Relaxed crystal structures

CaMg14CoO16 (Pmmm), relaxed in r2SCAN+U:
{"group": "Pmmm", "cell": {"a": 4.274, "b": 8.489, "c": 8.508}, "sites": [["Ca", "1a", 0, 0, 0], ["Mg", "1c", 0, 0, 0.5], ["Mg", "1g", 0, 0.5, 0.5], ["Mg", "2o", 0.5, 0.256, 0], ["Mg", "2p", 0.5, 0.251, 0.5], ["Mg", "2s", 0.5, 0, 0.2558], ["Mg", "2t", 0.5, 0.5, 0.2503], ["Mg", "4u", 0, 0.2537, 0.2537], ["Co", "1e", 0, 0.5, 0], ["O", "1b", 0.5, 0, 0], ["O", "1d", 0.5, 0, 0.5], ["O", "1f", 0.5, 0.5, 0], ["O", "1h", 0.5, 0.5, 0.5], ["O", "2m", 0, 0.2619, 0], ["O", "2n", 0, 0.252, 0.5], ["O", "2q", 0, 0, 0.2637], ["O", "2r", 0, 0.5, 0.2567], ["O", "4v", 0.5, 0.2503, 0.2495]]}

MgCo2O4 (Fd-3m), relaxed in r2SCAN+U:
{"group": "Fd-3m", "origin": 2, "cell": {"a": 8.088}, "sites": [["Mg", "8a", 0.125, 0.125, 0.125], ["Co", "16d", 0.5, 0.5, 0.5], ["O", "32e", 0.2637, 0.2637, 0.2637]]}

CoO2 (I41/amd), relaxed in r2SCAN+U:
{"group": "I4_1/amd", "origin": 2, "cell": {"a": 5.481, "c": 8.166}, "sites": [["Co", "8c", 0, 0, 0], ["O", "16h", 0, 0.0224, 0.768]]}

CoO2 (Fd-3m), relaxed in r2SCAN:
{"group": "Fd-3m", "origin": 2, "cell": {"a": 7.86}, "sites": [["Co", "16c", 0, 0, 0], ["O", "32e", 0.2349, 0.2349, 0.2349]]}

Co2O3 (Pbcn), relaxed in r2SCAN+U:
{"group": "Pbcn", "cell": {"a": 6.856, "b": 4.806, "c": 4.99}, "sites": [["Co", "8d", 0.1032, 0.7493, 0.035], ["O", "8d", 0.8487, 0.6079, 0.1073], ["O", "4c", 0, 0.0536, 0.25]]}

MgCoO3 (P-1), relaxed in r2SCAN+U:
{"group": "P-1", "cell": {"a": 4.863, "b": 4.878, "c": 5.303, "alpha": 116.74, "beta": 90.5, "gamma": 119.2}, "sites": [["Mg", "2i", 0.1429, 0.2796, 0.4202], ["Co", "2i", 0.3346, 0.6831, 0.0197], ["O", "2i", 0.0643, 0.7782, 0.2311], ["O", "2i", 0.2821, 0.824, 0.7667], ["O", "2i", 0.4546, 0.513, 0.2303]]}

Co2O3 (I41/amd), relaxed in r2SCAN+U:
{"group": "I4_1/amd", "origin": 2, "cell": {"a": 5.709, "c": 24.066}, "sites": [["Co", "8c", 0, 0, 0], ["Co", "16h", 0, -0.0013, 0.3328], ["Co", "8e", 0, 0.25, 0.2049], ["O", "16h", 0, 0.0337, 0.0756], ["O", "16h", 0, 0.029, 0.4116], ["O", "16h", 0, 0.0267, 0.747]]}

Co2O3 (Fddd), relaxed in r2SCAN+U:
{"group": "Fddd", "origin": 2, "cell": {"a": 7.851, "b": 5.629, "c": 16.613}, "sites": [["Co", "16g", 0.125, 0.125, 0.0408], ["Co", "16g", 0.125, 0.125, 0.379], ["O", "16f", 0.125, 0.3449, 0.125], ["O", "32h", 0.1131, 0.3961, 0.4522]]}

MgCo2O4 (P4122), relaxed in r2SCAN+U:
{"group": "P4_122", "cell": {"a": 5.8, "c": 8.099}, "sites": [["Mg", "4a", 0, 0.2586, 0], ["Co", "4b", 0.5, 0.2572, 0], ["Co", "4c", 0.2441, 0.2441, 0.375], ["O", "8d", 0.9773, 0.7355, 0.2476], ["O", "8d", 0.5123, 0.2661, 0.2367]]}
